Relaxed surfaces of NaCl (Fm-3m)

Miller indices refer to the conventional cell with roughly a = 5.5 Å. A slab's termination, or an adsorbate's site, needn't be the most stable one. Unless it was free, the lattice is the bulk crystal's, which may come from another functional.

A (100) slab (6 Cl and 6 Na atoms), relaxed in r2SCAN+rVV10:
12
Lattice="3.9369 0 0 0 3.9369 0 0 0 28.7391" pbc="T T F"
Cl 1.968 1.968 7.37
Na 0 0 7.466
Cl 0 0 10.205
Na 1.968 1.968 10.169
Na 0 0 12.983
Cl 1.968 1.968 12.972
Cl 0 0 15.767
Na 1.968 1.968 15.756
Cl 1.968 1.968 18.534
Na 0 0 18.57
Na 1.968 1.968 21.273
Cl 0 0 21.369

A (110) slab (16 Cl and 16 Na atoms), relaxed in r2SCAN+rVV10:
32
Lattice="5.5676 0 0 0 7.8738 0 0 0 30.5676" pbc="T T F"
Cl 2.784 0 7.419
Na 0 0 7.572
Na 2.784 1.857 9.416
Cl 0 1.963 9.387
Cl 0 5.911 9.387
Na 2.784 6.017 9.416
Na 0 3.937 11.29
Cl 2.784 3.937 11.263
Na 0 0 11.358
Cl 2.784 0 11.416
Cl 0 1.987 13.313
Na 2.784 1.996 13.319
Cl 0 5.887 13.313
Na 2.784 5.878 13.319
Na 0 0 15.269
Cl 2.784 0 15.281
Na 0 3.937 15.298
Cl 2.784 3.937 15.286
Na 2.784 1.941 17.248
Na 2.784 5.933 17.248
Cl 0 1.95 17.254
Cl 0 5.924 17.254
Na 0 3.937 19.209
Cl 2.784 3.937 19.152
Na 0 0 19.277
Cl 2.784 0 19.304
Cl 0 1.974 21.181
Na 2.784 2.08 21.151
Na 2.784 5.794 21.151
Cl 0 5.899 21.181
Na 0 3.937 22.996
Cl 2.784 3.937 23.149

A (210) slab (12 Cl and 12 Na atoms), relaxed in r2SCAN+rVV10:
24
Lattice="5.5676 0 0 -2.7838 6.2248 0 0 0 28.5145" pbc="T T F"
Cl 2.784 0.107 7.363
Na 0 0.155 7.512
Cl 0 2.524 8.689
Na 2.784 2.419 8.752
Na 0 5.007 9.812
Cl 2.784 4.965 9.842
Cl 2.784 1.222 11.19
Na 0 1.251 11.156
Na 2.784 3.741 12.382
Cl 0 3.752 12.368
Cl 2.784 6.219 13.636
Na 0 6.21 13.663
Na 0 2.505 14.852
Cl 2.784 2.496 14.879
Cl 0 4.963 16.147
Na 2.784 4.974 16.133
Cl 0 1.268 17.324
Na 2.784 1.239 17.359
Na 0 3.708 18.703
Cl 2.784 3.75 18.672
Na 0 0.071 19.762
Cl 0 6.191 19.826
Na 2.784 2.335 21.003
Cl 0 2.383 21.152
